Relaxed surfaces of TbK3Rb2Cu4F32Ag4 (P4)

Miller indices refer to the conventional cell with roughly a = 8.3 Å, c = 11.4 Å. A slab's termination, or an adsorbate's site, needn't be the most stable one. Unless it was free, the lattice is the bulk crystal's, which may come from another functional.

A (110) slab (8 Ag, 8 Cu, 64 F, 6 K, 4 Rb and 2 Tb atoms), relaxed in r2SCAN with the first 33 atoms held:
92
Lattice="11.2581 0 0 0 11.1962 0 0 0 26.7794" pbc="T T F"
F 1.054 3.58 11.853
F 4.346 8.899 11.934
K 0.234 0 12.01
K 5.565 0 12.01
Ag 8.524 2.823 11.955
Cu 2.69 2.876 11.972
K 5.4 5.598 12.01
Tb 11.205 5.598 12.01
Cu 2.69 8.32 12.047
F 4.346 2.298 12.085
Ag 8.524 8.373 12.064
F 1.054 7.616 12.166
F 7.175 3.797 12.93
F 9.86 3.947 12.854
F 7.197 9.399 12.988
F 9.824 9.358 13.038
F 2.17 1.685 13.161
F 3.265 7.137 13.231
F 3.265 4.376 13.548
F 9.86 6.443 13.66
F 2.17 10.044 13.694
F 7.197 0.978 13.807
F 9.824 1.028 13.848
F 7.175 6.519 13.811
F 1.054 5.442 14.028
F 4.346 11.121 14.307
Cu 2.69 5.561 14.732
Ag 8.524 0.054 14.833
Rb 5.319 2.799 14.809
Ag 8.524 5.544 14.785
Rb 5.319 8.397 14.809
Cu 2.69 0.037 14.886
F 4.346 5.673 15.31
F 7.064 0.773 8.17
F 7.071 6.406 8.179
F 2.894 9.878 8.181
F 2.168 4.415 8.261
F 9.736 0.883 8.352
F 9.719 6.671 8.387
F 4.306 5.558 8.617
Rb 5.238 8.459 8.802
Rb 5.262 2.77 8.892
F 0.862 10.975 9.1
Ag 8.423 5.653 9.278
Ag 8.395 11.125 9.252
Cu 2.729 5.619 9.352
Cu 2.559 11.124 9.351
F 4.3 0.139 9.597
F 1.117 5.777 10.117
F 7.021 10.092 10.13
F 7.088 4.554 10.166
F 9.788 4.798 10.43
F 3.359 6.878 10.442
F 9.628 10.191 10.379
F 2.254 1.277 10.468
F 3.297 4.085 10.832
F 2.168 9.56 10.935
F 7.203 1.779 11.039
F 9.851 1.853 11.036
F 7.187 7.371 11.107
F 9.876 7.269 11.198
F 0.996 0.201 15.437
F 9.8 4.573 15.819
F 7.168 4.75 15.891
F 9.869 10.305 15.903
F 7.173 10.355 15.887
F 2.13 6.679 15.983
F 3.224 1.258 16.08
F 3.232 9.7 16.493
F 9.413 1.419 17.245
F 6.8 2.157 17.176
F 9.687 7.59 17.246
Tb 11.236 0.095 17.349
F 0.666 2.292 17.329
F 2.646 3.94 17.405
F 7.026 7.673 17.374
K 0.224 5.553 17.501
F 0.968 9.279 17.485
K 5.253 0.033 17.618
Cu 2.563 8.457 17.568
K 5.226 5.443 17.783
F 4.183 7.834 17.762
Cu 2.372 2.263 17.916
Ag 8.375 2.95 17.943
Ag 8.428 8.824 17.969
F 1.911 0.571 18.494
F 3.985 2.176 18.603
F 9.856 10.053 18.615
F 1.926 7.284 18.689
F 9.92 3.691 18.76
F 7.326 4.296 18.767
F 7.159 9.984 18.796

A (110) slab (8 Ag, 8 Cu, 64 F, 6 K, 4 Rb and 2 Tb atoms), relaxed in r2SCAN with the first 38 atoms held:
92
Lattice="11.2581 0 0 0 11.1962 0 0 0 27.5757" pbc="T T F"
F 2.17 4.446 11.653
F 7.175 0.921 11.769
F 7.197 6.576 11.766
F 9.824 6.627 11.807
F 1.054 11.04 11.986
F 4.346 5.523 12.266
Ag 8.524 11.142 12.743
Cu 2.69 11.159 12.69
Rb 5.319 2.799 12.767
Cu 2.69 5.635 12.844
Ag 8.524 5.652 12.791
Rb 5.319 8.397 12.767
F 4.346 0.075 13.269
F 1.054 5.754 13.548
F 9.824 10.168 13.728
F 7.175 4.678 13.765
F 7.197 10.218 13.768
F 2.17 1.152 13.881
F 9.86 4.753 13.915
F 3.265 6.82 14.028
F 3.265 4.06 14.344
F 2.17 9.512 14.414
F 9.824 1.839 14.538
F 7.197 1.798 14.588
F 7.175 7.399 14.646
F 9.86 7.249 14.721
F 1.054 3.58 15.41
Ag 8.524 2.823 15.512
Cu 2.69 2.876 15.529
F 4.346 8.899 15.491
K 0.234 0 15.566
K 5.565 0 15.566
F 4.346 2.298 15.641
K 5.4 5.598 15.566
Tb 11.205 5.598 15.566
Cu 2.69 8.32 15.603
Ag 8.524 8.373 15.62
F 1.054 7.616 15.722
F 3.475 9.446 8.747
F 9.81 10.325 8.709
F 7.239 1.332 8.82
F 1.586 3.717 8.913
F 7.557 7.468 9.007
F 1.855 0.793 9.097
F 9.923 1.812 9.132
F 10.224 7.448 9.099
K 4.785 0.417 9.371
F 3.916 3.09 9.48
F 1.152 9.308 9.61
K 5.691 5.693 9.653
Ag 8.272 2.561 9.837
Cu 2.672 8.476 9.947
Ag 8.875 8.492 9.949
Tb 11.237 0.1 10.001
Cu 2.323 2.676 10.099
K 0.1 5.389 10.172
F 4.183 7.639 10.237
F 6.648 3.416 10.407
F 0.729 2.303 10.792
F 9.224 3.908 10.827
F 7.481 9.457 10.86
F 1.888 7.35 11.06
F 10.156 9.482 11.066
F 3.165 1.673 11.315
F 3.26 9.98 11.51
F 9.826 0.902 11.663
F 9.846 3.949 16.438
F 7.155 9.42 16.513
F 7.171 3.705 16.581
F 2.041 1.685 16.824
F 3.287 7.184 16.832
F 9.768 9.421 16.857
F 3.347 4.366 17.012
F 2.46 10.409 16.999
F 9.166 0.862 17.174
F 9.907 6.542 17.189
F 7.191 6.703 17.321
F 1.131 5.417 17.496
Cu 3.201 0.62 17.752
Cu 2.77 5.507 18.222
Ag 8.674 10.505 18.18
F 4.542 10.843 18.332
Ag 8.552 5.974 18.486
F 3.761 1.992 18.669
Rb 5.306 8.159 18.81
F 4.382 5.486 18.914
Rb 6.207 3.006 19.132
F 8.188 8.93 19.149
F 7.636 0.403 19.346
F 2.26 6.626 19.435
F 9.844 5.2 19.601
F 7.184 5.515 19.728

A (101) slab (8 Ag, 8 Cu, 64 F, 6 K, 4 Rb and 2 Tb atoms), relaxed in r2SCAN with the first 40 atoms held:
92
Lattice="7.9169 0 0 0 13.7631 0 0 0 29.421" pbc="T T F"
F 7.294 2.422 12.342
F 4.538 2.481 12.297
F 4.335 9.861 12.635
F 1.931 5.43 12.671
Rb 3.958 13.56 12.849
Cu 1.951 10.317 12.89
Cu 6.019 10.287 12.933
K 0 13.626 12.896
Ag 5.916 3.525 13.119
Ag 1.924 3.569 13.056
K 3.958 7.124 13.162
F 7.693 10.757 13.264
F 1.925 1.673 13.407
F 4.531 4.593 13.861
F 7.347 4.526 14.018
F 1.953 8.924 13.967
F 2.281 11.391 14.242
F 5.53 11.452 14.155
F 5.992 0.957 14.426
F 5.964 8.49 14.584
F 1.765 3.839 14.995
F 0.623 0.208 15.491
F 3.379 0.185 15.562
F 1.316 6.402 15.614
F 6.379 6.274 15.795
F 6.152 3.184 15.927
F 3.582 7.553 15.916
Rb 0 11.283 16.087
Tb 0 4.611 16.235
Cu 1.898 7.978 16.217
K 3.958 11.484 16.229
Ag 2.001 1.312 16.266
Ag 5.993 1.268 16.329
Cu 5.966 7.947 16.26
F 0.224 8.448 16.547
F 5.921 13.152 16.693
F 5.636 9.583 16.813
F 0.57 2.496 16.905
F 2.387 9.522 16.9
F 3.386 2.371 17.02
F 5.162 5.659 7.791
F 0.582 5.766 7.96
F 6.122 13.045 8.077
F 6.509 8.094 8.517
F 2.545 4.228 8.746
Ag 2.161 6.083 8.979
F 1.689 7.992 9.025
Ag 6.315 6.236 9.163
F 1.409 10.857 9.237
F 6.529 10.839 9.296
Rb 0.182 2.231 9.526
F 3.719 12.002 9.543
K 4.204 2.593 9.739
Cu 2.047 12.489 9.741
Cu 6.067 12.541 9.727
F 6.245 4.449 9.921
Tb 0.021 9.2 9.899
F 0.377 13.071 9.952
F 2.577 0.383 10.084
F 3.702 6.376 10.085
F 5.75 0.451 10.225
F 7.555 6.936 10.513
F 2.059 3.23 11.175
F 6.046 12.067 11.441
F 1.546 9.225 11.516
F 6.562 9.15 11.641
F 1.935 11.755 11.832
F 1.879 12.215 17.669
F 1.587 4.852 17.835
F 5.945 7.459 17.95
F 6.686 4.638 18.137
F 5.988 1.571 18.19
F 2.081 7.274 18.33
F 7.005 11.132 18.797
F 2.23 0.702 18.97
F 4.392 11.751 18.957
F 4.481 5.245 19.204
Cu 2.056 5.785 19.306
Cu 6.135 5.804 19.382
K 0.188 8.883 19.467
Rb 4.001 8.993 19.503
Ag 2.059 12.64 19.55
Ag 6.02 12.626 19.535
F 7.81 6.274 19.634
K 3.904 2.518 19.666
F 1.895 10.754 20.03
F 7.652 13.404 20.095
F 2.057 4.34 20.258
F 5.003 0.224 20.377
F 5.662 6.972 20.586
F 2.457 6.777 20.677
F 2.308 13.096 21.359

A (111) slab (12 Ag, 12 Cu, 96 F, 9 K, 6 Rb and 3 Tb atoms), relaxed in r2SCAN with the first 83 atoms held:
138
Lattice="11.1962 0 0 5.5981 12.5731 0 0 0 33.4995" pbc="T T F"
F 13.494 11.513 12.502
F 9.512 9.018 12.631
F 8.899 11.446 12.636
F 5.754 7.633 12.91
F 9.395 1.849 13.004
F 3.8 1.895 12.963
K 5.598 12.424 13.038
F 12.348 8.781 13.108
K 11.196 12.571 13.112
F 15.256 9.968 13.182
F 6.627 4.63 13.362
F 12.041 4.579 13.546
F 6.82 9.827 13.465
F 3.76 4.27 14.087
F 9.545 4.22 14.268
F 11.04 6.938 14.309
Cu 5.635 8.785 14.269
Ag 2.775 2.671 14.381
Cu 11.159 8.716 14.407
Ag 8.421 2.623 14.478
F 11.271 10.457 14.626
F 1.801 1.029 14.653
F 7.396 1.024 14.714
F 4.446 7.788 15.104
F 10.276 0.637 15.441
F 4.62 0.659 15.448
F 5.523 10.01 15.524
Rb 8.397 11.104 15.508
Rb 13.995 11.104 15.508
Tb 11.196 5.048 15.623
F 7.283 7.551 15.581
F 9.974 8.704 15.723
F 1.651 3.467 15.78
K 5.598 5.305 15.751
F 7.437 3.354 15.929
F 13.214 6.109 15.976
F 12.735 8.563 16.006
F 9.178 5.97 16.256
F 10.351 3.109 16.502
F 4.57 2.993 16.654
Cu 13.918 7.521 16.811
Ag 11.25 1.412 16.914
Cu 8.474 7.487 16.878
Ag 5.544 1.39 16.957
F 6.576 12.34 17.241
F 12.117 12.322 17.228
F 7.896 9.02 17.514
F 3.913 6.526 17.644
F 14.497 8.954 17.649
F 11.353 5.141 17.923
F 9.395 11.93 18.017
F 14.997 11.975 17.975
F 6.75 6.288 18.121
K 11.196 9.931 18.051
K 5.598 10.079 18.124
F 9.658 7.475 18.194
F 1.028 2.138 18.374
F 12.418 7.334 18.478
F 6.443 2.086 18.558
F 9.358 1.777 19.1
F 3.947 1.727 19.28
F 5.442 4.445 19.321
Cu 11.234 6.292 19.281
Ag 8.373 0.179 19.393
Cu 5.561 6.223 19.419
Ag 2.823 0.131 19.49
F 5.673 7.964 19.639
F 7.396 11.104 19.727
F 12.998 11.11 19.665
F 10.044 5.296 20.117
F 11.121 7.517 20.537
Rb 8.397 8.612 20.521
Rb 13.995 8.612 20.521
F 10.276 10.718 20.454
F 15.816 10.739 20.461
Tb 5.598 2.555 20.635
F 12.881 5.059 20.594
F 4.376 6.212 20.735
F 7.249 0.975 20.793
K 11.196 2.813 20.763
F 1.839 0.861 20.942
F 7.616 3.616 20.988
F 7.137 6.07 21.019
F 3.685 3.922 8.062
F 9.675 4.27 8.06
F 6.85 11.104 8.19
F 4.521 6.477 9.016
F 9.488 6.777 9.036
Ag 8.523 5.143 9.254
Ag 3.015 5.198 9.291
F 5.516 9.28 9.33
F 11.144 0.25 9.37
Cu 5.606 11.08 9.382
F 7.502 3.545 9.519
Rb 2.444 1.522 9.62
F 12.737 4.052 9.657
Rb 8.452 1.131 10.28
F 10.384 2.972 10.439
F 7.168 6.06 10.387
F 4.607 3.101 10.506
F 13.41 6.457 10.472
F 12.829 9.971 10.642
F 15.519 11.124 10.606
Tb 5.556 7.5 10.704
K 11.182 7.638 10.865
F 7.597 8.595 11.013
F 7.113 11.062 11.029
F 14.786 8.469 11.26
F 10.156 5.353 11.611
F 4.722 5.579 11.57
Ag 11.195 3.788 11.942
Ag 5.626 3.867 11.923
Cu 8.263 10.01 11.865
Cu 14.055 9.969 11.884
F 1.059 2.199 12.184
F 6.592 2.22 12.164
F 3.565 3.484 21.247
F 4.802 0.588 21.506
F 10.374 0.471 21.757
Cu 2.946 5.045 21.836
Cu 8.351 5.045 21.785
Ag 11.271 11.456 21.932
Ag 5.602 11.339 22.014
F 6.285 9.521 22.285
F 11.954 9.695 22.353
F 9.606 4.093 22.523
F 13.522 6.559 22.505
F 8.95 6.522 22.568
F 5.782 2.717 22.864
F 4.133 5.012 23.129
K 11.237 7.305 23.218
K 5.791 7.145 23.36
F 12.196 12.158 23.398
F 6.937 4.855 23.47
F 6.516 11.907 23.555
Cu 5.667 3.876 24.238
F 4.534 2.878 25.05
F 5.574 5.089 25.476

A (121) slab (16 Ag, 16 Cu, 128 F, 12 K, 8 Rb and 4 Tb atoms), relaxed in r2SCAN with the first 122 atoms held:
184
Lattice="13.7631 0 0 4.6549 15.1799 0 0 0 32.8438" pbc="T T F"
F 7.738 2.028 12.189
Cu 12.501 2.409 12.203
F 14.137 3.053 12.21
Ag 15.075 10.008 12.201
F 13.735 14.956 12.212
F 10.828 1.797 12.313
Ag 5.822 2.454 12.262
F 2.481 5.298 12.296
F 9.861 5.692 12.299
K 7.124 6.339 12.252
F 3.943 2.802 12.391
F 4.76 11.685 12.683
F 9.522 10.347 12.861
F 12.486 11.184 12.914
F 13.948 8.688 13.009
F 12.009 3.861 13.089
F 4.593 6.636 13.105
F 6.089 4.063 13.237
F 7.197 11.792 13.234
F 7.553 8.885 13.367
F 14.639 12.503 13.644
F 9.187 3.673 13.72
Rb 2.074 1.244 13.778
F 16.134 9.929 13.776
Cu 5.763 12.679 13.775
Ag 12.778 12.835 13.839
Tb 9.166 1.37 13.855
Cu 10.287 5.068 13.89
Ag 3.525 5.281 13.9
K 11.484 8.955 13.852
F 4.762 0.411 13.998
F 10.882 13.134 14.022
F 11.452 6.366 14.111
F 13.003 1.52 14.209
F 4.37 13.597 14.338
F 14.72 6.356 14.647
F 10.956 0.154 14.654
F 7.05 1.645 14.69
F 2.422 3.899 14.671
F 8.49 6.506 14.705
F 13.048 14.572 14.714
F 6.837 13.66 14.761
Cu 12.532 0.365 15.465
K 13.626 4.047 15.491
F 10.757 4.478 15.492
Rb 9.006 11.597 15.466
Ag 5.866 0.354 15.578
F 4.526 5.301 15.59
F 3.184 7.554 15.566
Cu 7.947 7.935 15.581
Ag 15.031 7.98 15.64
F 9.583 8.579 15.588
K 16.333 11.864 15.63
F 6.274 7.322 15.691
F 11.69 10.824 15.673
F 5.307 11.218 15.676
F 13.152 8.328 15.768
F 9.314 2.031 16.06
F 0.313 0.693 16.238
F 3.277 1.53 16.291
F 9.394 14.214 16.387
F 7.455 9.386 16.467
F 13.802 12.162 16.483
F 11.751 2.137 16.611
F 15.298 9.588 16.615
F 16.762 14.41 16.745
F 5.43 2.848 17.021
F 4.633 9.199 17.097
F 6.925 0.275 17.153
Cu 10.317 3.024 17.152
Ag 3.569 3.18 17.216
Rb 11.283 6.77 17.155
Tb 4.611 6.896 17.232
K 6.93 14.481 17.229
Cu 5.733 10.594 17.268
Ag 12.734 10.806 17.278
F 1.673 3.479 17.4
F 13.971 5.936 17.376
F 6.898 11.892 17.488
F 8.448 7.045 17.586
F 8.924 3.943 17.716
F 6.402 5.68 18.032
F 11.631 9.425 18.048
F 10.166 11.882 18.024
F 11.391 4.006 18.139
F 3.839 4.918 18.091
F 2.496 7.17 18.068
F 3.936 12.031 18.082
Rb 13.56 1.943 18.844
Cu 7.978 5.89 18.843
K 9.072 9.572 18.868
F 6.203 10.004 18.869
F 12.392 13.079 18.944
K 7.124 2.21 19.007
Ag 15.075 5.879 18.956
F 13.735 10.827 18.967
Ag 10.477 13.505 19.017
Cu 17.156 13.46 18.958
F 5.029 14.104 18.965
F 2.481 1.169 19.05
F 9.861 1.563 19.054
F 15.483 12.848 19.068
F 8.598 13.853 19.146
F 4.76 7.556 19.438
F 9.522 6.218 19.616
F 12.486 7.055 19.669
F 13.948 4.56 19.764
F 16.664 14.912 19.844
F 4.593 2.507 19.86
F 7.197 7.663 19.989
F 10.744 15.114 19.992
F 7.553 4.756 20.122
F 14.639 8.374 20.399
F 2.371 5.8 20.531
Cu 5.763 8.55 20.53
Rb 6.729 12.295 20.533
F 13.842 14.724 20.475
Cu 10.287 0.94 20.645
K 11.484 4.826 20.606
Ag 12.778 8.706 20.594
Tb 13.82 12.421 20.61
Ag 3.525 1.152 20.655
F 8.291 10.223 8.117
F 9.417 12.427 8.511
Rb 4.469 0.032 8.632
F 0.659 0.07 8.783
Cu 7.794 11.745 8.784
F 6.043 11.173 8.923
F 11.787 14.82 8.866
F 7.306 13.321 9.47
F 9.18 1.1 9.788
F 3.893 5.179 9.763
F 15.65 6.978 10.145
Ag 3.8 7.043 10.18
F 5.701 7.1 10.173
Rb 11.306 11.037 10.242
F 4.564 13.227 10.229
F 3.742 9.024 10.379
Cu 5.71 14.672 10.373
F 2.319 0.765 10.52
K 2.25 3.364 10.5
Ag 12.734 14.95 10.521
Tb 4.659 11.056 10.645
F 13.939 9.999 10.657
F 8.419 11.226 10.834
F 5.483 0.913 11.132
F 16.281 11.24 11.232
F 11.595 13.547 11.236
F 13.064 1.046 11.251
F 6.315 9.808 11.332
F 6.187 14.093 11.997
Rb 13.631 6.103 12.139
Cu 7.926 10.095 12.142
K 9.008 13.698 12.227
F 9.376 11.536 20.68
F 11.35 2.299 20.846
F 10.908 9.008 20.794
F 4.007 12.446 20.807
F 4.318 9.358 21.124
F 15.635 11.188 21.231
F 11.719 12.615 21.389
F 6.955 15.031 21.417
F 6.765 9.532 21.528
F 13.091 10.393 21.502
F 13.932 2.528 21.651
Cu 17.207 11.361 22.094
F 4.624 1.069 22.179
F 10.705 0.408 22.255
F 2.7 2.975 22.274
Ag 10.444 11.401 22.293
Ag 14.892 4.03 22.405
K 2.511 7.821 22.389
F 13.285 5.064 22.517
K 13.56 0.113 22.678
F 14.078 13.007 22.752
F 4.98 11.568 22.87
F 16.547 13.245 22.96
F 9.119 10.348 23.091
F 2.067 5.446 23.272
F 16.653 10.27 23.332
F 11.507 11.322 23.833
Cu 15.173 13.975 23.8
F 13.847 14.657 24.639
F 16.305 14.866 24.762

A (121) slab (16 Ag, 16 Cu, 128 F, 12 K, 8 Rb and 4 Tb atoms), relaxed in r2SCAN with the first 122 atoms held:
184
Lattice="13.7631 0 0 4.6549 15.1799 0 0 0 32.8438" pbc="T T F"
F 7.738 2.028 12.189
Cu 12.501 2.409 12.203
F 14.137 3.053 12.21
Ag 15.075 10.008 12.201
F 13.735 14.956 12.212
F 10.828 1.797 12.313
Ag 5.822 2.454 12.262
F 2.481 5.298 12.296
F 9.861 5.692 12.299
K 7.124 6.339 12.252
F 3.943 2.802 12.391
F 4.76 11.685 12.683
F 9.522 10.347 12.861
F 12.486 11.184 12.914
F 13.948 8.688 13.009
F 12.009 3.861 13.089
F 4.593 6.636 13.105
F 6.089 4.063 13.237
F 7.197 11.792 13.234
F 7.553 8.885 13.367
F 14.639 12.503 13.644
F 9.187 3.673 13.72
Rb 2.074 1.244 13.778
F 16.134 9.929 13.776
Cu 5.763 12.679 13.775
Ag 12.778 12.835 13.839
Tb 9.166 1.37 13.855
Cu 10.287 5.068 13.89
Ag 3.525 5.281 13.9
K 11.484 8.955 13.852
F 4.762 0.411 13.998
F 10.882 13.134 14.022
F 11.452 6.366 14.111
F 13.003 1.52 14.209
F 4.37 13.597 14.338
F 14.72 6.356 14.647
F 10.956 0.154 14.654
F 7.05 1.645 14.69
F 2.422 3.899 14.671
F 8.49 6.506 14.705
F 13.048 14.572 14.714
F 6.837 13.66 14.761
Cu 12.532 0.365 15.465
K 13.626 4.047 15.491
F 10.757 4.478 15.492
Rb 9.006 11.597 15.466
Ag 5.866 0.354 15.578
F 4.526 5.301 15.59
F 3.184 7.554 15.566
Cu 7.947 7.935 15.581
Ag 15.031 7.98 15.64
F 9.583 8.579 15.588
K 16.333 11.864 15.63
F 6.274 7.322 15.691
F 11.69 10.824 15.673
F 5.307 11.218 15.676
F 13.152 8.328 15.768
F 9.314 2.031 16.06
F 0.313 0.693 16.238
F 3.277 1.53 16.291
F 9.394 14.214 16.387
F 7.455 9.386 16.467
F 13.802 12.162 16.483
F 11.751 2.137 16.611
F 15.298 9.588 16.615
F 16.762 14.41 16.745
F 5.43 2.848 17.021
F 4.633 9.199 17.097
F 6.925 0.275 17.153
Cu 10.317 3.024 17.152
Ag 3.569 3.18 17.216
Rb 11.283 6.77 17.155
Tb 4.611 6.896 17.232
K 6.93 14.481 17.229
Cu 5.733 10.594 17.268
Ag 12.734 10.806 17.278
F 1.673 3.479 17.4
F 13.971 5.936 17.376
F 6.898 11.892 17.488
F 8.448 7.045 17.586
F 8.924 3.943 17.716
F 6.402 5.68 18.032
F 11.631 9.425 18.048
F 10.166 11.882 18.024
F 11.391 4.006 18.139
F 3.839 4.918 18.091
F 2.496 7.17 18.068
F 3.936 12.031 18.082
Rb 13.56 1.943 18.844
Cu 7.978 5.89 18.843
K 9.072 9.572 18.868
F 6.203 10.004 18.869
F 12.392 13.079 18.944
K 7.124 2.21 19.007
Ag 15.075 5.879 18.956
F 13.735 10.827 18.967
Ag 10.477 13.505 19.017
Cu 17.156 13.46 18.958
F 5.029 14.104 18.965
F 2.481 1.169 19.05
F 9.861 1.563 19.054
F 15.483 12.848 19.068
F 8.598 13.853 19.146
F 4.76 7.556 19.438
F 9.522 6.218 19.616
F 12.486 7.055 19.669
F 13.948 4.56 19.764
F 16.664 14.912 19.844
F 4.593 2.507 19.86
F 7.197 7.663 19.989
F 10.744 15.114 19.992
F 7.553 4.756 20.122
F 14.639 8.374 20.399
F 2.371 5.8 20.531
Cu 5.763 8.55 20.53
Rb 6.729 12.295 20.533
F 13.842 14.724 20.475
Cu 10.287 0.94 20.645
K 11.484 4.826 20.606
Ag 12.778 8.706 20.594
Tb 13.82 12.421 20.61
Ag 3.525 1.152 20.655
F 8.284 10.235 8.095
F 9.416 12.429 8.51
Rb 4.468 0.04 8.631
F 0.658 0.071 8.783
Cu 7.793 11.751 8.781
F 6.046 11.18 8.925
F 11.783 14.812 8.869
F 7.312 13.325 9.479
F 9.174 1.098 9.785
F 3.897 5.176 9.761
F 15.648 6.976 10.148
Ag 3.803 7.043 10.18
F 5.707 7.102 10.175
Rb 11.312 11.04 10.235
F 4.564 13.23 10.227
F 3.746 9.03 10.376
Cu 5.707 14.674 10.374
F 2.314 0.766 10.521
K 2.252 3.369 10.498
Ag 12.731 14.948 10.522
Tb 4.658 11.057 10.646
F 13.939 10 10.657
F 8.428 11.221 10.83
F 5.483 0.91 11.131
F 16.28 11.243 11.235
F 11.596 13.544 11.241
F 13.065 1.044 11.253
F 6.319 9.809 11.331
F 6.182 14.096 12
Rb 13.632 6.102 12.132
Cu 7.929 10.095 12.14
K 9.007 13.7 12.221
F 9.374 11.532 20.69
F 11.354 2.296 20.849
F 10.908 9.009 20.798
F 4 12.483 20.839
F 4.319 9.365 21.119
F 15.638 11.199 21.239
F 11.716 12.614 21.389
F 6.959 15.03 21.416
F 6.765 9.531 21.53
F 13.092 10.393 21.503
F 14.007 2.465 21.634
Cu 17.208 11.369 22.106
F 10.713 0.396 22.25
F 4.62 1.065 22.181
F 2.758 3.053 22.236
Ag 10.448 11.398 22.296
Ag 14.892 4.007 22.399
K 2.526 7.817 22.377
F 13.231 4.942 22.549
K 13.541 0.068 22.647
F 14.068 13.008 22.753
F 4.982 11.573 22.881
F 16.535 13.221 23.028
F 9.13 10.341 23.101
F 1.995 5.463 23.273
F 16.662 10.257 23.328
F 11.516 11.321 23.833
Cu 15.145 13.985 23.811
F 13.805 14.689 24.61
F 16.261 14.889 24.779
